Relaxed surfaces of Li2Te (Fm-3m)

Miller indices refer to the conventional cell with roughly a = 6.5 Å. A slab's termination, or an adsorbate's site, needn't be the most stable one. Unless it was free, the lattice is the bulk crystal's, which may come from another functional.

A (111) slab (8 Li and 4 Te atoms), relaxed in r2SCAN:
12
Lattice="4.6047 0 0 -2.3023 3.9878 0 0 0 27.419" pbc="T T F"
Li 2.302 1.329 7.385
Te 0 0 8.034
Li 0 2.659 9.039
Li 0 0 10.865
Te 0 2.659 11.833
Li 2.302 1.329 12.766
Li 0 2.659 14.653
Te 2.302 1.329 15.586
Li 0 0 16.554
Li 2.302 1.329 18.38
Te 0 0 19.385
Li 0 2.659 20.034

A (110) slab (28 Li and 14 Te atoms), relaxed in r2SCAN:
42
Lattice="4.6047 0 0 0 13.024 0 0 0 30.3764" pbc="T T F"
Te 0 13.022 7.118
Li 2.302 1.484 7.288
Li 2.302 11.538 7.291
Li 0 1.556 9.412
Te 2.302 3.257 9.415
Te 2.302 9.768 9.421
Li 0 11.469 9.414
Li 0 4.636 9.655
Li 0 8.389 9.657
Li 2.302 1.631 11.713
Li 2.302 4.861 11.729
Te 0 6.512 11.689
Li 2.302 8.159 11.731
Li 2.302 11.398 11.714
Te 0 0 11.767
Li 0 1.627 14.036
Te 2.302 3.269 14.035
Li 0 4.882 14.044
Li 0 8.143 14.041
Te 2.302 9.756 14.043
Li 0 11.397 14.033
Li 2.302 1.629 16.34
Li 2.302 4.883 16.344
Te 0 6.524 16.334
Li 2.302 8.137 16.335
Li 2.302 11.398 16.332
Te 0 13.011 16.341
Te 2.302 3.256 18.61
Li 0 8.121 18.646
Li 0 11.419 18.648
Li 0 1.625 18.664
Li 0 4.882 18.662
Te 2.302 9.768 18.687
Li 2.302 7.891 20.72
Li 2.302 11.644 20.722
Te 0 -0.001 20.961
Li 2.302 1.7 20.964
Li 2.302 4.811 20.962
Te 0 6.512 20.955
Li 0 1.772 23.088
Li 0 4.742 23.085
Te 2.302 3.258 23.258

A (331) slab (20 Li and 10 Te atoms), relaxed in r2SCAN:
30
Lattice="4.6047 0 0 2.3023 10.0357 0 0 0 28.4526" pbc="T T F"
Li 2.302 1.545 7.296
Te 4.605 0.036 7.479
Li 4.605 8.738 8.012
Li 4.605 5.114 8.908
Te 2.302 3.708 8.995
Li 4.605 2.06 9.377
Li 2.302 9.025 10.071
Te 4.605 7.393 10.448
Li 2.302 5.818 10.87
Li 2.302 2.641 11.594
Te 4.605 1.046 12.005
Li 4.605 9.511 12.363
Li 4.605 6.34 13.104
Te 2.302 4.764 13.478
Li 4.605 3.169 13.845
Li 0 0 14.607
Te 4.605 8.44 14.975
Li 2.302 6.865 15.349
Li 2.302 3.694 16.089
Te 4.605 2.124 16.447
Li 2.302 0.529 16.858
Li 4.605 7.386 17.582
Te 2.302 5.812 18.004
Li 4.605 4.18 18.381
Li 4.605 1.109 19.076
Li 2.302 8.091 19.544
Te 4.605 9.497 19.457
Li 2.302 4.467 20.441
Te 4.605 3.133 20.973
Li 2.302 1.624 21.156
